Relaxed point defects in Cd4Te3Se (Pmm2)

Each is one defect in a periodic cell, named by the atoms that it adds and removes. Nearby atoms may have rearranged, and its site needn't be the most stable one. Unless it was free, the lattice is the bulk crystal's, which may come from another functional.

As in place of one Se atom (AsCd24Se5Te18, charge +1), relaxed in r2SCAN+rVV10:
48
Lattice="0 9.0836 -6.3939 0 9.0836 6.3939 13.615 0 0" pbc="T T T"
Te 2.244 9.037 -4.821
Te 6.832 9.096 -4.807
Te 11.376 9.05 -4.769
Cd 11.035 6.608 -3.527
Cd 6.992 6.729 -3.283
Cd 6.737 11.484 -3.339
Cd 2.428 6.771 -3.129
Cd 11.212 11.342 -3.117
Cd 2.216 10.99 -2.896
Te 9.071 2.332 -1.61
Te 4.77 6.921 -1.625
Te 8.926 11.356 -1.56
Te 4.545 11.549 -1.573
Te 0.021 15.735 -1.637
Te 4.603 2.425 -1.48
Te 9.191 6.702 -1.504
Te 13.507 11.323 -1.487
Te 9.031 15.809 -1.545
Te 0.613 6.48 -0.932
Cd 9.097 9.064 0.011
Cd 4.628 9.198 -0.004
Cd 4.42 4.735 0.114
Cd 9.047 13.571 0.144
Cd 8.921 4.454 0.198
Cd 0.158 9.048 0.189
Cd 0.094 13.614 0.178
Cd 4.519 13.759 0.214
Cd 13.266 4.011 0.468
As 1.959 5.139 1.01
Se 11.375 13.509 1.529
Se 6.675 4.596 1.591
Te 11.374 8.996 1.634
Se 6.808 13.641 1.603
Te 6.859 9.084 1.681
Te 2.434 9.374 1.745
Se 2.282 13.738 1.674
Se 11.081 4.436 1.769
Cd 2.218 6.85 2.976
Cd 11.313 11.375 3.131
Cd 6.755 6.706 3.202
Cd 11.3 6.668 3.22
Cd 6.781 11.48 3.154
Cd 2.335 11.681 3.326
Te 4.43 6.782 4.759
Te 13.57 11.313 4.779
Cd 13.59 8.959 6.285
Cd 4.568 9.094 6.321
Cd 9.087 9.095 6.326

As in place of one Se atom (AsCd24Se5Te18, charge +3), relaxed in r2SCAN+rVV10:
48
Lattice="0 9.0836 -6.3939 0 9.0836 6.3939 13.615 0 0" pbc="T T T"
Te 11.374 9.029 -4.759
Te 2.238 9.063 -4.831
Te 6.818 9.058 -4.776
Cd 11.024 6.58 -3.534
Cd 6.737 11.467 -3.344
Cd 7.014 6.691 -3.241
Cd 2.427 6.768 -3.193
Cd 11.223 11.316 -3.114
Cd 2.229 10.962 -2.852
Te 9.054 2.317 -1.564
Te 4.749 6.947 -1.639
Te 8.927 11.345 -1.575
Te 4.56 11.565 -1.557
Te 13.613 15.734 -1.629
Te 4.593 2.418 -1.499
Te 9.211 6.68 -1.483
Te 13.508 11.332 -1.483
Te 9.017 15.792 -1.528
Te 0.637 6.542 -0.945
Cd 9.096 9.057 -0.01
Cd 4.671 9.214 -0.005
Cd 4.47 4.723 0.073
Cd 9.053 13.543 0.146
Cd 8.936 4.444 0.233
Cd 0.099 9.102 0.219
Cd 0.092 13.613 0.196
Cd 4.542 13.781 0.222
Cd 13.213 4.082 0.366
As 1.988 5.245 0.925
Se 11.375 13.484 1.529
Se 6.665 4.593 1.599
Se 6.82 13.645 1.606
Te 11.347 8.991 1.665
Te 6.877 9.094 1.695
Te 2.441 9.351 1.706
Se 2.296 13.724 1.657
Se 11.108 4.424 1.79
Cd 2.185 6.865 3.02
Cd 11.274 11.377 3.142
Cd 6.795 11.495 3.148
Cd 6.767 6.705 3.194
Cd 11.275 6.653 3.225
Cd 2.333 11.659 3.286
Te 4.427 6.797 4.746
Te 13.578 11.314 4.778
Cd 13.577 8.962 6.292
Cd 4.571 9.102 6.338
Cd 9.085 9.065 6.35

As in place of one Se atom (AsCd24Se5Te18, charge +2, atomic moments summing to 0.6 μB), loosely relaxed in r2SCAN+rVV10:
48
Lattice="0 9.0836 -6.3939 0 9.0836 6.3939 13.615 0 0" pbc="T T T"
Te 2.241 9.039 -4.83
Te 11.383 9.04 -4.767
Te 6.833 9.085 -4.801
Cd 11.028 6.599 -3.528
Cd 7.008 6.721 -3.275
Cd 6.746 11.475 -3.343
Cd 2.44 6.765 -3.158
Cd 11.211 11.329 -3.121
Cd 2.227 10.966 -2.876
Te 9.06 2.325 -1.59
Te 4.771 6.935 -1.638
Te 8.93 11.353 -1.565
Te 4.556 11.562 -1.571
Te 0.005 15.719 -1.639
Te 4.59 2.424 -1.487
Te 9.2 6.702 -1.492
Te 13.51 11.319 -1.493
Te 9.027 15.805 -1.538
Te 0.629 6.497 -0.945
Cd 9.092 9.068 0.006
Cd 4.659 9.207 -0.02
Cd 4.451 4.744 0.094
Cd 9.046 13.565 0.143
Cd 8.918 4.455 0.203
Cd 0.114 9.063 0.192
Cd 0.088 13.603 0.188
Cd 4.524 13.765 0.224
Cd 13.24 4.038 0.454
As 1.969 5.195 0.961
Se 11.372 13.502 1.529
Se 6.67 4.596 1.598
Se 6.811 13.645 1.604
Te 11.361 9.002 1.656
Te 6.865 9.094 1.694
Te 2.44 9.342 1.708
Se 2.284 13.719 1.672
Se 11.077 4.432 1.778
Cd 2.205 6.86 3.024
Cd 11.291 11.389 3.143
Cd 6.767 6.709 3.198
Cd 11.284 6.663 3.219
Cd 6.785 11.494 3.155
Cd 2.328 11.655 3.311
Te 4.433 6.787 4.755
Te 13.572 11.319 4.792
Cd 13.587 8.949 6.284
Cd 4.572 9.102 6.338
Cd 9.092 9.084 6.337

As in place of one Se atom (AsCd48Se11Te36, charge -1), relaxed in r2SCAN+rVV10:
96
Lattice="0 9.0836 -12.7877 0 -9.0836 -12.7877 -13.615 9.0836 0" pbc="T T T"
Se -6.816 4.541 -23.938
Cd -6.808 2.37 -22.395
Cd -2.245 2.395 -22.395
Cd -11.348 6.708 -22.408
Cd -6.811 6.713 -22.397
Te -4.533 2.346 -20.745
Te -13.614 6.735 -20.731
Te -9.08 6.735 -20.733
Te -13.607 11.409 -20.721
Cd -4.541 -0.001 -19.21
Cd -0.005 -0.001 -19.191
Cd -9.072 9.085 -19.194
Cd -13.614 4.541 -18.969
Cd -9.079 4.542 -18.969
Cd -4.536 4.542 -18.979
Cd -0.003 4.539 -18.993
Se -6.801 4.541 -17.551
Te -6.797 0 -17.534
Te -2.283 -0.001 -17.535
Se -11.346 4.54 -17.539
Se -2.27 4.54 -17.545
Te -11.345 9.077 -17.529
Te -6.797 9.084 -17.535
Cd -2.268 -2.374 -16.003
Cd -11.346 2.375 -15.975
Cd -6.81 2.374 -16.001
Cd -2.269 2.374 -16
Cd -11.347 6.707 -15.98
Cd -6.81 6.71 -16.003
Cd -2.269 6.706 -16.001
Cd -11.347 11.458 -16.002
Te -0.019 -6.725 -14.351
Te -0.018 -2.36 -14.35
Te -9.061 6.724 -14.351
Te -4.544 -2.348 -14.339
Te -4.535 2.346 -14.339
Te -0.001 2.335 -14.338
Te -9.06 2.36 -14.347
Te -4.536 6.736 -14.339
Te 0 6.744 -14.341
Te -9.079 11.42 -14.336
Cd -13.597 0.021 -12.81
Cd -9.098 0.023 -12.808
Cd -4.54 -0.002 -12.8
Cd -13.594 9.059 -12.806
Cd -9.102 9.06 -12.805
Cd -4.541 9.082 -12.799
Cd -4.538 -4.542 -12.57
Cd -4.541 4.542 -12.57
Cd -13.614 13.624 -12.587
Cd -9.081 13.626 -12.585
Cd -13.522 4.542 -12.517
Cd -9.173 4.546 -12.515
Se -2.275 -4.542 -11.173
As -11.348 4.538 -11.151
Se -6.804 4.542 -11.172
Se -2.262 4.54 -11.151
Se -11.348 13.621 -11.155
Te -11.348 -0.003 -11.121
Te -6.816 0.007 -11.141
Te -2.263 -0.009 -11.141
Te -11.348 9.076 -11.114
Te -6.818 9.076 -11.14
Te -2.262 9.089 -11.141
Cd -11.348 2.461 -9.661
Cd -11.347 6.61 -9.653
Cd -2.246 -2.396 -9.606
Cd -6.831 2.396 -9.607
Cd -2.268 2.369 -9.609
Cd -6.831 6.688 -9.606
Cd -2.267 6.713 -9.609
Cd -11.347 11.451 -9.617
Te -4.536 -2.347 -7.958
Te -4.543 2.348 -7.957
Te -4.543 6.737 -7.958
Te -9.086 2.328 -7.938
Te 0.001 2.345 -7.943
Te -13.609 6.755 -7.931
Te -9.085 6.755 -7.933
Te -9.078 11.431 -7.945
Cd -4.54 0 -6.423
Cd -0.004 -0.001 -6.401
Cd -9.072 9.084 -6.405
Cd -9.075 4.54 -6.205
Cd -4.543 4.542 -6.191
Se -11.347 4.539 -4.763
Se -6.808 4.54 -4.757
Se -2.277 4.541 -4.764
Te -2.283 -0.004 -4.747
Te -11.345 9.091 -4.739
Cd -6.81 2.374 -3.21
Cd -2.269 2.372 -3.216
Cd -11.347 6.706 -3.219
Cd -6.811 6.707 -3.213
Te -4.543 2.345 -1.551
Te -9.08 6.745 -1.551

As in place of one Se atom (AsCd48Se11Te36, atomic moments summing to 0.6 μB), relaxed in r2SCAN+rVV10:
96
Lattice="0 9.0836 -12.7877 0 -9.0836 -12.7877 -13.615 9.0836 0" pbc="T T T"
Se -6.819 4.531 -23.924
Cd -6.796 2.359 -22.387
Cd -2.241 2.373 -22.369
Cd -11.34 6.66 -22.363
Cd -6.802 6.706 -22.389
Te -4.527 2.338 -20.723
Te -13.609 6.723 -20.708
Te -9.065 6.721 -20.714
Te -13.573 11.401 -20.742
Cd -4.535 -0.006 -19.195
Cd -13.604 9.075 -19.183
Cd -9.078 9.073 -19.19
Cd -4.524 4.536 -18.96
Cd -13.594 13.616 -19.006
Cd -13.604 4.534 -18.934
Cd -9.07 4.531 -18.938
Se -2.243 4.532 -17.554
Te -6.803 0.001 -17.52
Te -2.265 -0.015 -17.522
Se -11.336 4.53 -17.51
Se -6.791 4.532 -17.523
Te -11.34 9.058 -17.507
Te -6.805 9.072 -17.524
Cd -2.26 -2.382 -15.976
Cd -6.799 2.371 -15.97
Cd -2.254 2.369 -16.002
Cd -6.797 6.7 -15.981
Cd -2.253 6.696 -16.002
Cd -11.337 11.452 -16.002
Cd -11.335 2.374 -15.94
Cd -11.341 6.691 -15.947
Te -0.003 -6.709 -14.301
Te -4.543 -2.35 -14.333
Te -0.001 -2.398 -14.3
Te -4.517 2.331 -14.328
Te -9.06 2.378 -14.296
Te -9.059 6.687 -14.305
Te -4.519 6.73 -14.332
Te -13.606 11.412 -14.339
Te -9.069 11.411 -14.337
Te -13.603 15.812 -14.342
Cd -9.063 0.008 -12.818
Cd -4.529 -0.012 -12.783
Cd -13.61 9.053 -12.818
Cd -9.069 9.05 -12.815
Cd -4.53 9.07 -12.784
Cd -4.565 -4.551 -12.577
Cd -4.49 4.532 -12.57
Cd -13.604 13.613 -12.583
Cd -9.07 13.613 -12.584
Cd -13.59 4.53 -12.434
Cd -9.091 4.542 -12.43
Se -11.338 13.613 -11.153
Se -2.313 -4.55 -11.129
Te -11.336 -0.074 -11.147
Te -6.805 -0.001 -11.127
Te -2.253 -0.015 -11.126
As -11.342 4.53 -11.117
Se -6.749 4.534 -11.132
Se -2.237 4.533 -11.13
Te -11.34 9.131 -11.144
Te -6.807 9.067 -11.129
Te -2.251 9.082 -11.131
Cd -11.34 2.348 -9.724
Cd -11.329 6.713 -9.717
Cd -2.24 -2.389 -9.578
Cd -6.812 2.374 -9.579
Cd -2.254 2.358 -9.593
Cd -6.811 6.692 -9.582
Cd -2.255 6.71 -9.597
Cd -11.338 11.484 -9.574
Te -9.102 2.316 -7.961
Te -13.568 6.744 -7.954
Te -9.097 6.745 -7.953
Te -4.53 -2.353 -7.938
Te -4.528 2.338 -7.933
Te -4.528 6.733 -7.935
Te -13.607 11.425 -7.919
Te -9.062 11.425 -7.928
Cd -4.536 -0.01 -6.407
Cd -13.599 9.073 -6.394
Cd -9.075 9.079 -6.398
Cd -9.08 4.526 -6.222
Cd -4.534 4.536 -6.172
Se -11.336 4.529 -4.763
Se -6.816 4.532 -4.768
Te -2.263 -0.007 -4.737
Se -2.269 4.533 -4.733
Te -11.337 9.092 -4.716
Cd -6.806 2.372 -3.214
Cd -2.263 2.365 -3.192
Cd -11.334 6.692 -3.22
Cd -6.808 6.697 -3.219
Te -9.068 6.732 -1.55
Te -4.541 2.329 -1.543
Cd -13.605 9.088 -0.032
